Relaxed surfaces of FeCo8 (I4/mmm)

Miller indices refer to the conventional cell with roughly a = 8.4 Å, c = 2.8 Å. A slab's termination, or an adsorbate's site, needn't be the most stable one. Unless it was free, the lattice is the bulk crystal's, which may come from another functional.

A (110) slab (16 Co and 2 Fe atoms, net moment 36.4 μB), relaxed in r2SCAN with the first 6 atoms held:
18
Lattice="2.8089 0 0 1.4044 5.9625 0 0 0 24.0843" pbc="T T F"
Co 1.404 0 11.041
Co 2.809 1.991 11.052
Co 1.404 3.972 11.052
Co 0 0 13.043
Co 1.404 1.991 13.032
Co 2.809 3.972 13.032
Co 1.404 0 7.058
Co 2.809 1.985 7.152
Co 1.404 3.978 7.152
Fe 0 0 9.012
Co 1.404 1.983 9.064
Co 2.809 3.979 9.064
Co 2.809 1.983 15.02
Co 1.404 3.979 15.02
Fe 1.404 0 15.072
Co 1.404 1.985 16.932
Co 2.809 3.978 16.932
Co 0 0 17.026

A (301) slab (48 Co and 6 Fe atoms, net moment 109.4 μB), relaxed in r2SCAN with the first 18 atoms held:
54
Lattice="7.3009 0 0 2.4315 6.8841 0 0 0 24.0811" pbc="T T F"
Co 6.49 1.142 11.044
Co 4.054 1.152 11.047
Co 2.436 3.439 11.047
Co 4.864 3.441 11.044
Co 3.239 5.74 11.044
Fe 8.111 5.738 11.047
Co 1.626 1.15 11.051
Co 7.301 3.449 11.051
Co 5.683 5.736 11.051
Co 0.005 0.003 13.037
Co 2.433 0.005 13.034
Co 0.815 2.292 13.034
Co 3.243 2.294 13.031
Co 5.68 2.302 13.037
Co 4.062 4.589 13.037
Fe 6.49 4.591 13.034
Co 8.918 4.593 13.031
Co 7.301 6.88 13.031
Fe 1.61 1.139 7.02
Co 6.473 1.148 7.122
Co 4.84 3.423 7.125
Co 7.293 3.429 7.141
Co 3.238 5.721 7.122
Co 5.662 5.735 7.141
Co 8.112 5.738 7.143
Co 4.039 1.137 7.156
Co 2.418 3.429 7.156
Co 2.415 0.017 9.031
Co 0.82 2.272 9.031
Fe 9.726 6.88 9.043
Co 3.247 2.297 9.062
Co 5.68 2.301 9.05
Co 4.062 4.59 9.05
Co 6.487 4.589 9.053
Co 8.916 4.588 9.069
Co 7.296 6.879 9.069
Co 1.622 1.147 15.019
Co 6.49 1.143 15.031
Fe 4.876 3.449 15.038
Co 7.306 3.45 15.012
Co 3.239 5.739 15.031
Co 5.686 5.74 15.012
Co 8.115 5.74 15.028
Co 4.049 1.172 15.05
Co 2.454 3.428 15.05
Co 2.452 0.015 16.925
Co 4.877 0.015 16.941
Co 0.831 2.307 16.925
Co 1.638 4.594 16.941
Co 6.49 4.59 16.938
Co 0.03 0.021 16.956
Co 5.698 2.297 16.959
Co 4.063 4.608 16.959
Fe 3.26 2.306 17.061

A (211) slab (40 Co and 5 Fe atoms, net moment 91.4 μB), relaxed in r2SCAN with the first 15 atoms held:
45
Lattice="6.1256 0 0 -0.966 7.2367 0 0 0 24.655" pbc="T T F"
Co 3.232 2.067 10.827
Co 2.9 4.48 10.823
Co 2.578 6.887 10.827
Co 1.294 0.168 11.579
Co 0.962 2.581 11.575
Co 0.65 4.998 11.575
Co 5.16 0.692 12.324
Fe 4.838 3.099 12.327
Co 4.516 5.505 12.331
Co 2.9 1.2 13.08
Co 2.588 3.616 13.08
Co 2.256 6.03 13.076
Co 0.65 1.717 13.832
Co 0.318 4.131 13.828
Co 0.006 6.547 13.828
Co 1.905 1.837 7.244
Co 1.592 4.262 7.227
Co 1.293 6.682 7.213
Fe 5.14 7.215 7.817
Co -0.316 2.403 7.906
Co -0.621 4.817 7.906
Co 3.867 0.537 8.54
Co 3.569 2.946 8.521
Co 3.246 5.351 8.508
Co 1.303 3.408 9.347
Co 0.978 5.82 9.343
Co 1.586 0.99 9.354
Fe 5.466 1.54 10.085
Co 5.146 3.95 10.088
Co 4.822 6.38 10.059
Co 4.529 2.247 14.567
Fe 4.21 4.658 14.57
Co 3.888 7.054 14.596
Co 2.572 0.378 15.312
Co 2.246 2.79 15.308
Co 1.964 5.208 15.301
Co 0.304 0.846 16.147
Co -0.019 3.252 16.134
Co -0.317 5.66 16.115
Co 4.171 1.381 16.749
Co 3.866 3.795 16.749
Fe 3.569 6.22 16.838
Co 1.958 1.936 17.428
Co 1.644 4.361 17.411
Co 1.291 6.752 17.442

A (631) slab (72 Co and 9 Fe atoms, net moment 166 μB), relaxed in r2SCAN with the first 27 atoms held:
81
Lattice="7.3009 0 0 0.0064 11.921 0 0 0 23.3308" pbc="T T F"
Fe 0 0 10.518
Co 4.873 0.003 10.52
Co 0.005 3.977 10.516
Co 2.433 3.974 10.514
Co 4.869 3.97 10.524
Co 4.874 7.947 10.522
Co 7.302 7.944 10.52
Co 2.438 7.951 10.512
Co 2.434 11.918 10.516
Co 0.807 1.983 11.663
Co 3.252 1.99 11.667
Fe 5.68 1.986 11.665
Co 0.812 5.96 11.661
Co 3.248 5.957 11.671
Co 5.685 5.963 11.663
Co 0.817 9.937 11.659
Co 3.253 9.934 11.669
Co 5.681 9.93 11.667
Co 1.626 -0.001 12.817
Co 6.49 0.003 12.807
Co 1.631 3.976 12.815
Fe 4.059 3.973 12.813
Co 6.487 3.969 12.811
Co 1.627 7.943 12.819
Co 4.064 7.95 12.811
Co 6.492 7.946 12.809
Co 4.06 11.917 12.815
Fe 4.79 5.959 7.118
Co 2.404 1.989 7.208
Co 4.836 1.994 7.224
Co 7.268 2.01 7.207
Co 2.355 5.904 7.225
Co 4.812 9.946 7.229
Co 7.251 9.936 7.239
Co 2.382 9.991 7.158
Co 7.247 5.941 7.255
Fe 3.246 7.953 8.147
Co 0.803 0.014 8.182
Co 3.258 0.006 8.164
Co 5.685 0.007 8.174
Co 0.811 3.956 8.198
Co 3.262 3.964 8.167
Co 5.679 3.991 8.174
Co 0.81 7.942 8.185
Co 5.674 7.939 8.172
Co 4.044 5.97 9.348
Co 1.617 1.99 9.388
Co 4.041 1.983 9.396
Co 6.477 1.99 9.393
Co 1.602 5.958 9.401
Co 6.46 5.967 9.405
Fe 1.615 9.934 9.361
Co 4.034 9.927 9.383
Co 6.48 9.935 9.405
Co 0.018 1.99 13.935
Co 2.442 1.983 13.943
Co 4.882 1.983 13.938
Co 0.032 5.967 13.948
Co 4.886 5.959 13.926
Co 2.463 9.936 13.93
Co 4.906 9.927 13.926
Fe 2.451 5.96 13.97
Co 0.021 9.924 13.983
Co 3.248 0.017 15.133
Co 3.256 3.959 15.149
Co 3.255 7.952 15.146
Co 0.797 0.009 15.164
Co 0.801 3.967 15.167
Co 5.675 3.966 15.157
Fe 0.819 7.941 15.184
Co 5.692 7.955 15.159
Co 5.688 11.903 15.157
Co 1.655 1.984 16.122
Co 4.092 1.963 16.124
Co 6.524 1.979 16.107
Co 6.554 5.948 16.102
Co 4.115 5.958 16.092
Co 1.71 9.99 16.106
Co 4.119 9.953 16.075
Co 1.683 5.903 16.173
Fe 6.577 9.935 16.213
